Relaxed structures: Pm-3m LuPd(100) on I-42m Cu2ZnGeSe4(001)

5 cells of LuPd(100) on 2 of Cu2ZnGeSe4(001), with [02-1] along [110]; the film is strained by +3.6% and +3.6% in the plane and −3.1% along its normal. The learned potential PET-MAD placed the film on the substrate, for up to three pairs of terminations. DFT then relaxed up to 6 Å on each side of the interface, with the rest of the substrate held and the rest of the film rigid, and the same atoms of each slab alone.

The interface (16 Cu, 8 Ge, 20 Lu, 20 Pd, 32 Se and 8 Zn atoms), relaxed in r2SCAN+rVV10:
104
Lattice="5.5615 5.5615 0 -5.5615 5.5615 0 0 0 48" pbc="T T F"
Cu -2.785 5.577 7.44
Cu 2.776 5.577 7.44
Se -1.16 1.509 7.629
Se 1.171 4.062 7.629
Se -1.16 7.07 7.629
Se 1.171 9.623 7.629
Zn 2.779 2.779 9.041
Zn 2.779 8.341 9.041
Ge -0.001 5.56 9.101
Ge 5.56 5.56 9.101
Se -1.377 4.201 10.538
Se 4.185 4.201 10.538
Se -4.187 6.922 10.538
Se 1.375 6.922 10.538
Cu 0 2.781 11.88
Cu -2.781 5.562 11.88
Cu 2.781 5.562 11.88
Cu 0 8.342 11.88
Se -1.417 1.417 13.225
Se -4.144 4.144 13.225
Se 1.417 4.144 13.225
Se -1.417 6.979 13.225
Zn 0 0 14.664
Ge -2.781 2.781 14.664
Ge 2.781 2.781 14.664
Zn 0 5.562 14.664
Se 1.417 1.417 16.104
Se -1.417 4.144 16.104
Se 4.144 4.144 16.104
Se 1.417 6.979 16.104
Cu 0 2.781 17.448
Cu -2.781 5.562 17.448
Cu 2.781 5.562 17.448
Cu 0 8.342 17.448
Se -1.364 1.364 18.793
Se -4.198 4.198 18.793
Se 1.363 4.198 18.793
Se -1.364 6.925 18.793
Ge 0 0 20.232
Zn -2.781 2.781 20.232
Zn 2.781 2.781 20.232
Ge 0 5.562 20.232
Se 1.363 1.364 21.672
Se -1.363 4.198 21.672
Se 4.198 4.198 21.672
Se 1.363 6.925 21.672
Cu -0.068 2.707 23.024
Cu -2.845 5.536 23.044
Cu 2.791 5.574 22.98
Cu 0.056 8.406 23.059
Se 1.525 4.015 24.212
Se -1.344 6.907 24.312
Se 3.981 7.055 24.408
Se -4.15 4.175 24.572
Zn 0.321 0.556 25.538
Zn -0.495 4.841 25.454
Ge -3.216 7.755 25.559
Ge -2.318 3.251 26.05
Se 1.168 6.164 26.853
Se -1.686 8.862 27.801
Se -0.418 1.08 27.951
Cu 0.524 4.281 28.035
Cu 1.953 8.026 27.957
Se -2.659 5.506 28.293
Lu 2.818 5.529 29.156
Lu -0.393 6.708 29.184
Lu 1.789 2.204 29.335
Lu 0.56 10.01 29.327
Lu -1.547 3.244 29.396
Pd 0.675 4.453 30.823
Pd 1.737 7.775 30.784
Pd -0.441 1.034 31.142
Pd -2.711 5.548 31.079
Pd -1.542 8.915 31.079
Lu 1.771 2.215 32.631
Lu -1.565 3.312 32.644
Lu 2.841 5.552 32.565
Lu -0.447 6.639 32.578
Lu 0.665 9.964 32.635
Pd -0.46 1.085 34.249
Pd 0.652 4.422 34.249
Pd -2.685 5.534 34.249
Pd 1.764 7.759 34.249
Pd -1.573 8.871 34.249
Lu 1.764 2.197 35.894
Lu -1.573 3.31 35.894
Lu 2.876 5.534 35.894
Lu -0.46 6.647 35.894
Lu 0.652 9.984 35.894
Pd -0.462 1.085 37.512
Pd 0.65 4.422 37.512
Pd -2.687 5.534 37.512
Pd 1.762 7.758 37.512
Pd -1.574 8.871 37.512
Lu 1.761 2.191 39.228
Lu -1.576 3.303 39.228
Lu 2.873 5.528 39.228
Lu -0.464 6.64 39.228
Lu 0.648 9.977 39.228
Pd -0.467 1.078 40.529
Pd 0.645 4.415 40.529
Pd -2.692 5.527 40.529
Pd 1.758 7.752 40.529
Pd -1.579 8.864 40.529

The strained slab of Pm-3m LuPd(100) alone (20 Lu and 20 Pd atoms), relaxed in r2SCAN+rVV10:
40
Lattice="5.5615 5.5615 0 -5.5615 5.5615 0 0 0 25.6" pbc="T T F"
Lu 1.768 2.179 7.254
Lu -1.568 3.291 7.254
Lu 2.881 5.515 7.254
Lu -0.456 6.628 7.254
Lu 0.656 9.965 7.254
Pd -0.457 1.066 8.665
Pd 0.655 4.402 8.665
Pd -2.682 5.515 8.665
Pd 1.767 7.739 8.665
Pd -1.57 8.852 8.665
Lu 1.765 2.179 10.462
Lu -1.572 3.291 10.462
Lu 2.877 5.516 10.462
Lu -0.46 6.628 10.462
Lu 0.652 9.965 10.462
Pd -0.46 1.066 12.082
Pd 0.652 4.403 12.082
Pd -2.684 5.515 12.082
Pd 1.765 7.74 12.082
Pd -1.572 8.852 12.082
Lu 1.765 2.178 13.726
Lu -1.572 3.291 13.726
Lu 2.877 5.515 13.726
Lu -0.46 6.628 13.726
Lu 0.652 9.964 13.726
Pd -0.462 1.066 15.344
Pd 0.651 4.402 15.344
Pd -2.686 5.515 15.344
Pd 1.763 7.739 15.344
Pd -1.574 8.852 15.344
Lu 1.761 2.172 17.06
Lu -1.576 3.284 17.06
Lu 2.874 5.509 17.06
Lu -0.463 6.621 17.06
Lu 0.649 9.958 17.06
Pd -0.466 1.059 18.361
Pd 0.646 4.396 18.361
Pd -2.691 5.508 18.361
Pd 1.758 7.733 18.361
Pd -1.579 8.845 18.361
